Relaxed surfaces of CaSc2O4 (Fd-3m)

Miller indices refer to the conventional cell with roughly a = 9.1 Å. A slab's termination, or an adsorbate's site, needn't be the most stable one. Unless it was free, the lattice is the bulk crystal's, which may come from another functional.

A (100) slab (12 Ca, 48 O and 24 Sc atoms), relaxed in r2SCAN+rVV10 with the first 30 atoms held:
84
Lattice="6.3928 0 0 0 12.7856 0 0 0 28.5812" pbc="T T F"
Ca 3.196 1.598 12.03
Ca 3.196 7.991 12.03
O 0 3.402 13.015
O 0 6.187 13.015
O 0 9.795 13.015
O 0 12.58 13.015
Sc 1.598 4.795 13.16
Sc 4.795 4.795 13.16
Sc 1.598 11.187 13.16
Sc 4.795 11.187 13.16
O 3.196 3.402 13.306
O 3.196 6.187 13.306
O 3.196 9.795 13.306
O 3.196 12.58 13.306
Ca 0 1.598 14.291
Ca 0 7.991 14.291
O 1.804 4.795 15.275
O 4.589 4.795 15.275
O 1.804 11.187 15.275
O 4.589 11.187 15.275
Sc 3.196 0 15.421
Sc 3.196 3.196 15.421
Sc 3.196 6.393 15.421
Sc 3.196 9.589 15.421
O 1.804 1.598 15.566
O 4.589 1.598 15.566
O 1.804 7.991 15.566
O 4.589 7.991 15.566
Ca 0 4.795 16.551
Ca 0 11.187 16.551
Ca 1.16 11.187 8.064
O 2.919 0.093 8.442
O 2.919 9.496 8.442
O 3.172 2.801 8.633
O 3.172 6.788 8.633
O 6.325 0.099 8.767
Sc 4.722 1.539 8.765
Sc 1.578 1.63 8.78
O 6.29 2.838 8.802
O 6.29 6.751 8.802
Sc 1.578 7.959 8.78
Sc 4.722 8.05 8.765
O 6.325 9.49 8.767
Ca 3.194 4.795 9.571
Ca 3.462 11.187 9.756
O 4.974 1.507 10.765
O 1.359 1.599 10.795
Sc 6.355 3.24 10.84
Sc 6.355 6.349 10.84
O 1.359 7.99 10.795
O 4.974 8.082 10.765
Sc 0.031 9.604 10.918
O 1.461 11.187 10.942
Sc 0.031 12.771 10.918
O 1.376 4.795 10.997
O 4.948 4.795 11.034
O 5.082 11.187 11.118
O 3.196 0.147 17.52
O 3.195 9.442 17.521
O 3.196 2.914 17.618
O 3.196 6.675 17.618
Sc 1.621 1.556 17.659
Sc 4.771 1.556 17.659
O 0 2.955 17.746
O 0 6.634 17.746
Sc 1.621 8.033 17.659
Sc 4.771 8.033 17.659
O 0 0.189 17.84
O 0 9.4 17.84
Ca 3.197 11.187 18.978
Sc 0 3.253 19.725
Sc 0 6.336 19.725
O 1.401 1.714 19.785
O 4.991 1.714 19.785
O 1.401 7.875 19.785
O 4.991 7.875 19.785
Sc 0 9.642 19.845
Sc 0 12.733 19.845
Ca 3.196 3.186 19.898
Ca 3.196 6.403 19.898
O 1.429 4.795 20.039
O 4.964 4.795 20.039
O 1.283 11.187 20.027
O 5.11 11.187 20.027

A (100) slab (12 Ca, 48 O and 24 Sc atoms), relaxed in r2SCAN+rVV10:
84
Lattice="9.0408 0 0 0 9.0408 0 0 0 28.5812" pbc="T T F"
O 2.095 2.366 8.482
O 4.574 8.928 8.483
Ca 4.467 2.258 8.648
O 0.178 4.281 8.573
O 6.489 7.011 8.571
Ca 2.203 9.036 8.646
O 8.9 0.189 8.771
O 6.81 2.061 8.773
Sc 8.984 2.309 8.77
Sc 2.15 4.517 8.77
O 4.271 4.602 8.773
O 2.399 6.691 8.771
Sc 4.518 6.776 8.77
Sc 6.726 8.982 8.77
Ca 7.853 5.645 9.601
O 6.886 0.136 10.765
O 8.824 2.111 10.765
O 2.347 4.676 10.765
O 4.322 6.615 10.765
Sc 6.729 2.29 10.904
O 4.647 2.437 10.936
Sc 4.501 4.52 10.904
Sc 2.168 6.771 10.903
O 2.022 8.853 10.936
Sc 8.981 8.999 10.903
O 6.61 4.4 11.032
O 0.058 6.889 11.031
Ca 1.093 3.366 12.011
Ca 5.576 7.924 12.012
O 6.568 2.395 12.989
O 4.606 4.357 12.989
O 2.062 6.93 12.989
O 0.1 8.892 12.989
Sc 2.221 0.011 13.094
Sc 4.446 2.236 13.093
Sc 6.733 4.522 13.134
Sc 8.976 6.765 13.133
O 4.316 0.141 13.3
O 2.351 2.106 13.299
O 8.845 4.653 13.286
O 6.864 6.634 13.285
Ca 7.855 1.123 14.263
Ca 3.334 5.643 14.263
O 2.351 0.14 15.227
O 4.316 2.105 15.226
O 6.864 4.652 15.24
O 8.845 6.634 15.24
Sc 4.446 0.01 15.433
Sc 2.221 2.235 15.432
Sc 8.976 4.522 15.393
Sc 6.733 6.765 15.392
O 0.1 2.395 15.537
O 2.062 4.356 15.537
O 4.606 6.93 15.537
O 6.568 8.892 15.536
Ca 5.576 3.362 16.513
Ca 1.093 7.92 16.514
O 0.058 4.398 17.495
O 6.61 6.887 17.494
Sc 8.981 2.288 17.622
O 2.022 2.434 17.59
Sc 2.168 4.515 17.622
Sc 4.501 6.767 17.622
O 4.647 8.849 17.59
Sc 6.729 8.996 17.621
O 8.824 0.134 17.76
O 6.886 2.109 17.761
O 4.322 4.672 17.76
O 2.347 6.61 17.761
Ca 7.853 5.641 18.925
O 6.81 0.185 19.753
O 8.9 2.057 19.754
Sc 6.726 2.304 19.755
Sc 4.518 4.51 19.756
O 2.399 4.595 19.755
O 4.271 6.685 19.753
Sc 2.15 6.769 19.756
Sc 8.984 8.977 19.755
Ca 2.203 2.251 19.879
Ca 4.467 9.029 19.878
O 4.574 2.358 20.042
O 6.489 4.275 19.955
O 0.178 7.006 19.953
O 2.095 8.92 20.044

A (311) slab (16 Ca, 64 O and 32 Sc atoms), relaxed in r2SCAN+rVV10:
112
Lattice="11.0727 0 0 3.6909 12.2413 0 0 0 25.9236" pbc="T T F"
Sc 6.775 6.284 7.603
O 7.535 4.647 8.129
O 8.316 7.232 8.114
O 10.332 10.089 8.136
O 7.604 1.168 8.151
O 2.885 7.516 8.31
O 1.896 4.44 8.416
O 0.969 1.35 8.46
Ca 9.818 1.839 8.496
Ca 11.82 8.324 8.495
O 3.781 10.56 8.55
Sc 2.558 2.496 8.944
Sc 3.418 5.645 8.886
O 5.396 6.706 8.894
Sc 4.401 8.719 8.927
Sc 11.253 11.617 8.976
Sc 5.415 11.786 8.992
Ca 6.486 2.838 9.071
Sc 9.19 5.574 9.083
Ca 8.513 9.291 9.092
O 3.449 0.671 9.265
O 4.358 3.746 9.447
O 6.275 9.768 9.451
O 10.08 3.819 9.674
O 10.901 6.547 9.667
O 9.378 0.334 10.015
O 12.249 9.834 10.009
Sc 11.924 4.743 10.187
Sc 13.925 10.828 10.468
O 1.942 3.027 10.795
O 2.747 5.671 10.762
O 8.49 5.798 10.911
O 3.98 8.962 10.853
O 4.77 11.67 10.894
O 10.421 11.862 10.857
Ca 4.58 0.287 11.141
O 7.486 2.736 11.115
Ca 6.363 6.438 11.085
O 9.381 8.864 11.169
Sc 3.73 3.908 11.492
Sc 5.719 9.939 11.526
Sc 8.311 0.819 11.704
Sc 9.178 3.88 11.661
Sc 10.155 6.98 11.675
Sc 11.121 10.004 11.716
Ca 0.778 1.419 11.772
O 10.932 5.042 12.049
Ca 2.718 7.538 11.973
O 4.611 2.189 12.297
O 5.412 4.881 12.332
O 12.806 11.161 12.298
O 9.841 2.088 12.432
O 11.725 8.095 12.444
O 6.551 8.207 12.402
O 7.374 10.904 12.37
Sc 6.412 3.081 12.912
Sc 8.352 9.161 13.011
O 8.212 4.034 13.521
O 3.039 4.146 13.48
O 4.923 10.153 13.492
O 1.958 1.08 13.625
O 7.39 1.337 13.554
O 9.352 7.361 13.592
O 10.152 10.052 13.627
O 3.832 7.199 13.875
Ca 12.045 4.703 13.951
Sc 3.643 2.237 14.208
Sc 4.609 5.261 14.248
Ca 13.985 10.822 14.152
Sc 6.452 11.422 14.22
Sc 5.586 8.362 14.262
Sc 9.044 2.302 14.398
Sc 11.034 8.333 14.432
O 5.383 3.377 14.755
Ca 8.4 5.803 14.838
O 7.278 9.505 14.808
Ca 10.183 11.954 14.783
O 9.994 0.571 15.03
O 6.274 6.443 15.013
O 4.343 0.379 15.067
O 10.784 3.279 15.071
O 12.821 9.215 15.129
O 12.016 6.57 15.161
Sc 0.839 1.413 15.455
Sc 2.839 7.498 15.736
O 2.514 2.408 15.915
O 5.386 11.908 15.909
O 4.683 8.422 16.249
O 3.863 5.694 16.256
O 8.488 2.474 16.473
O 10.406 8.495 16.477
O 11.314 11.571 16.658
Ca 6.25 2.951 16.832
Sc 5.574 6.667 16.841
Sc 9.348 0.456 16.931
Sc 3.51 0.624 16.948
Ca 8.277 9.404 16.852
Sc 10.362 3.522 16.996
O 9.368 5.535 17.03
Sc 11.346 6.596 17.037
Sc 12.205 9.745 16.98
O 10.983 1.681 17.374
Ca 2.944 3.917 17.429
Ca 4.945 10.403 17.427
O 12.867 7.801 17.508
O 13.795 10.891 17.463
O 11.879 4.726 17.614
O 4.432 2.153 17.787
O 6.448 5.009 17.809
O 7.228 7.594 17.795
O 7.159 11.073 17.773
Sc 7.988 5.958 18.321

A (100) slab (20 Ca, 80 O and 40 Sc atoms), relaxed in r2SCAN+rVV10 with the first 54 atoms held:
140
Lattice="9.0408 0 0 0 9.0408 0 0 0 37.622" pbc="T T F"
O 2.406 0.146 15.275
O 4.375 2.115 15.275
O 6.926 4.666 15.275
O 8.895 6.635 15.275
Sc 4.52 0 15.421
Sc 2.26 2.26 15.421
Sc 0 4.52 15.421
Sc 6.781 6.781 15.421
O 0.146 2.406 15.566
O 2.115 4.375 15.566
O 4.666 6.926 15.566
O 6.635 8.895 15.566
Ca 5.65 3.39 16.551
Ca 1.13 7.911 16.551
O 2.115 2.406 17.535
O 0.146 4.375 17.535
O 6.635 6.926 17.535
O 4.666 8.895 17.535
Sc 6.781 0 17.681
Sc 0 2.26 17.681
Sc 2.26 4.52 17.681
Sc 4.52 6.781 17.681
O 8.895 0.146 17.826
O 6.926 2.115 17.826
O 4.375 4.666 17.826
O 2.406 6.635 17.826
Ca 3.39 1.13 18.811
Ca 7.911 5.65 18.811
O 6.926 0.146 19.796
O 8.895 2.115 19.796
O 2.406 4.666 19.796
O 4.375 6.635 19.796
Sc 0 0 19.941
Sc 6.781 2.26 19.941
Sc 4.52 4.52 19.941
Sc 2.26 6.781 19.941
O 4.666 2.406 20.087
O 6.635 4.375 20.087
O 0.146 6.926 20.087
O 2.115 8.895 20.087
Ca 1.13 3.39 21.071
Ca 5.65 7.911 21.071
O 6.635 2.406 22.056
O 4.666 4.375 22.056
O 2.115 6.926 22.056
O 0.146 8.895 22.056
Sc 2.26 0 22.201
Sc 4.52 2.26 22.201
Sc 6.781 4.52 22.201
Sc 0 6.781 22.201
O 4.375 0.146 22.347
O 2.406 2.115 22.347
O 8.895 4.666 22.347
O 6.926 6.635 22.347
O 2.151 2.37 8.508
O 4.63 8.932 8.508
O 0.236 4.286 8.604
O 6.546 7.016 8.604
Ca 4.523 2.263 8.675
Ca 2.258 9.039 8.675
O 8.956 0.193 8.799
O 6.867 2.067 8.799
Sc 9.04 2.314 8.798
Sc 2.207 4.522 8.798
O 4.328 4.606 8.799
O 2.454 6.695 8.799
Sc 4.574 6.779 8.797
Sc 6.783 8.988 8.798
Ca 7.911 5.651 9.632
O 6.943 0.144 10.791
O 8.88 2.116 10.791
O 2.405 4.682 10.792
O 4.377 6.619 10.791
Sc 6.785 2.298 10.933
Sc 4.558 4.525 10.933
Sc 2.224 6.777 10.933
Sc 9.037 9.004 10.933
O 4.706 2.445 10.965
O 2.076 8.856 10.965
O 6.668 4.408 11.064
O 0.114 6.894 11.064
Ca 1.146 3.375 12.032
Ca 5.636 7.926 12.032
O 6.625 2.403 13.019
O 4.664 4.364 13.019
O 2.118 6.937 13.019
O 0.157 8.899 13.019
Sc 2.274 0.013 13.126
Sc 4.507 2.247 13.126
Sc 6.79 4.53 13.167
Sc 9.031 6.771 13.167
O 4.371 0.15 13.309
O 2.41 2.111 13.309
O 8.903 4.659 13.316
O 6.92 6.642 13.316
Ca 7.911 1.13 14.296
Ca 3.391 5.65 14.296
Ca 7.911 1.13 23.326
Ca 3.391 5.651 23.326
O 2.41 0.149 24.313
O 4.371 2.11 24.313
O 6.92 4.659 24.306
O 8.903 6.642 24.306
Sc 4.507 0.013 24.496
Sc 2.274 2.247 24.496
Sc 9.031 4.53 24.455
Sc 6.79 6.771 24.455
O 0.157 2.402 24.603
O 2.118 4.364 24.603
O 4.664 6.937 24.603
O 6.625 8.898 24.603
Ca 5.636 3.375 25.59
Ca 1.146 7.926 25.59
O 0.114 4.407 26.558
O 6.668 6.893 26.558
Sc 9.037 2.297 26.689
O 2.076 2.445 26.657
Sc 2.224 4.524 26.689
Sc 4.558 6.776 26.689
O 4.706 8.856 26.657
Sc 6.785 9.003 26.689
O 8.88 0.144 26.831
O 6.943 2.116 26.83
O 4.377 4.682 26.831
O 2.405 6.619 26.83
Ca 7.911 5.65 27.99
O 6.867 0.193 28.823
O 8.956 2.067 28.823
Sc 6.783 2.313 28.824
Sc 4.574 4.522 28.824
O 2.454 4.606 28.823
O 4.328 6.695 28.823
Sc 2.207 6.779 28.824
Sc 9.04 8.987 28.824
Ca 2.258 2.262 28.947
Ca 4.523 9.038 28.947
O 6.546 4.285 29.018
O 0.236 7.015 29.018
O 4.63 2.369 29.114
O 2.151 8.931 29.114
